Relaxed structures: TaRuPd2

In TaRuPd2, one Ta atom in 8 was replaced by Zr, Nb or Hf. All runs used one cell of 32 atoms, in which the atoms and the lattice relaxed.

TaRuPd2 (P4/mmm), relaxed in r2SCAN:
{"group": "P4/mmm", "cell": {"a": 3.827, "c": 4.066}, "sites": [["Pd", "2e", 0, 0.5, 0.5], ["Ru", "1c", 0.5, 0.5, 0], ["Ta", "1a", 0, 0, 0]]}

TaRuPd2 (P4/mmm), relaxed in r2SCAN+SOC:
{"group": "P4/mmm", "cell": {"a": 3.828, "c": 4.065}, "sites": [["Pd", "2e", 0, 0.5, 0.5], ["Ru", "1c", 0.5, 0.5, 0], ["Ta", "1a", 0, 0, 0]]}

Zr substituting for Ta in TaRuPd2 (P4/mmm), 1 in 8, relaxed in r2SCAN:
{"group": "I4/mmm", "cell": {"a": 10.859, "c": 8.135}, "sites": [["Pd", "16k", 0.1248, 0.3752, 0.25], ["Pd", "16m", 0.1261, 0.1261, 0.2532], ["Ru", "8i", 0, 0.2551, 0], ["Ru", "8j", 0, 0.2506, 0.5], ["Ta", "2b", 0, 0, 0.5], ["Ta", "4c", 0, 0.5, 0], ["Ta", "8h", 0.2485, 0.2485, 0], ["Zr", "2a", 0, 0, 0]]}

Zr substituting for Ta in TaRuPd2 (P4/mmm), 1 in 8, relaxed in PBEsol:
{"group": "I4/mmm", "cell": {"a": 10.813, "c": 8.071}, "sites": [["Pd", "16k", 0.1248, 0.3752, 0.25], ["Pd", "16m", 0.126, 0.126, 0.2529], ["Ru", "8i", 0, 0.2544, 0], ["Ru", "8j", 0, 0.2506, 0.5], ["Ta", "2b", 0, 0, 0.5], ["Ta", "4c", 0, 0.5, 0], ["Ta", "8h", 0.2487, 0.2487, 0], ["Zr", "2a", 0, 0, 0]]}

Zr substituting for Ta in TaRuPd2 (P4/mmm), 1 in 8, relaxed in r2SCAN+SOC:
{"group": "I4/mmm", "cell": {"a": 10.86, "c": 8.131}, "sites": [["Pd", "16k", 0.1248, 0.3752, 0.25], ["Pd", "16m", 0.1261, 0.1261, 0.2532], ["Ru", "8i", 0, 0.2551, 0], ["Ru", "8j", 0, 0.2507, 0.5], ["Ta", "2b", 0, 0, 0.5], ["Ta", "4c", 0, 0.5, 0], ["Ta", "8h", 0.2486, 0.2486, 0], ["Zr", "2a", 0, 0, 0]]}

Nb substituting for Ta in TaRuPd2 (P4/mmm), 1 in 8, relaxed in r2SCAN:
{"group": "I4/mmm", "cell": {"a": 10.826, "c": 8.134}, "sites": [["Nb", "2a", 0, 0, 0], ["Pd", "16k", 0.125, 0.375, 0.25], ["Pd", "16m", 0.1251, 0.1251, 0.2507], ["Ru", "8i", 0, 0.25, 0], ["Ru", "8j", 0, 0.2503, 0.5], ["Ta", "2b", 0, 0, 0.5], ["Ta", "4c", 0, 0.5, 0], ["Ta", "8h", 0.2497, 0.2497, 0]]}

Nb substituting for Ta in TaRuPd2 (P4/mmm), 1 in 8, relaxed in PBEsol:
{"group": "I4/mmm", "cell": {"a": 10.783, "c": 8.069}, "sites": [["Nb", "2a", 0, 0, 0], ["Pd", "16k", 0.125, 0.375, 0.25], ["Pd", "16m", 0.1251, 0.1251, 0.2505], ["Ru", "8i", 0, 0.2498, 0], ["Ru", "8j", 0, 0.2502, 0.5], ["Ta", "2b", 0, 0, 0.5], ["Ta", "4c", 0, 0.5, 0], ["Ta", "8h", 0.2497, 0.2497, 0]]}

Nb substituting for Ta in TaRuPd2 (P4/mmm), 1 in 8, relaxed in r2SCAN+SOC:
{"group": "I4/mmm", "cell": {"a": 10.828, "c": 8.129}, "sites": [["Nb", "2a", 0, 0, 0], ["Pd", "16k", 0.125, 0.375, 0.25], ["Pd", "16m", 0.1251, 0.1251, 0.2507], ["Ru", "8i", 0, 0.25, 0], ["Ru", "8j", 0, 0.2502, 0.5], ["Ta", "2b", 0, 0, 0.5], ["Ta", "4c", 0, 0.5, 0], ["Ta", "8h", 0.2497, 0.2497, 0]]}

Hf substituting for Ta in TaRuPd2 (P4/mmm), 1 in 8, relaxed in r2SCAN:
{"group": "I4/mmm", "cell": {"a": 10.854, "c": 8.131}, "sites": [["Hf", "2a", 0, 0, 0], ["Pd", "16k", 0.1249, 0.3751, 0.25], ["Pd", "16m", 0.1259, 0.1259, 0.2521], ["Ru", "8i", 0, 0.2547, 0], ["Ru", "8j", 0, 0.2503, 0.5], ["Ta", "2b", 0, 0, 0.5], ["Ta", "4c", 0, 0.5, 0], ["Ta", "8h", 0.249, 0.249, 0]]}

Hf substituting for Ta in TaRuPd2 (P4/mmm), 1 in 8, relaxed in PBEsol:
{"group": "I4/mmm", "cell": {"a": 10.809, "c": 8.068}, "sites": [["Hf", "2a", 0, 0, 0], ["Pd", "16k", 0.1249, 0.3751, 0.25], ["Pd", "16m", 0.1259, 0.1259, 0.2521], ["Ru", "8i", 0, 0.2542, 0], ["Ru", "8j", 0, 0.2503, 0.5], ["Ta", "2b", 0, 0, 0.5], ["Ta", "4c", 0, 0.5, 0], ["Ta", "8h", 0.2491, 0.2491, 0]]}

Hf substituting for Ta in TaRuPd2 (P4/mmm), 1 in 8, relaxed in r2SCAN+SOC:
{"group": "I4/mmm", "cell": {"a": 10.855, "c": 8.127}, "sites": [["Hf", "2a", 0, 0, 0], ["Pd", "16k", 0.1249, 0.3751, 0.25], ["Pd", "16m", 0.1258, 0.1258, 0.252], ["Ru", "8i", 0, 0.2546, 0], ["Ru", "8j", 0, 0.2503, 0.5], ["Ta", "2b", 0, 0, 0.5], ["Ta", "4c", 0, 0.5, 0], ["Ta", "8h", 0.249, 0.249, 0]]}
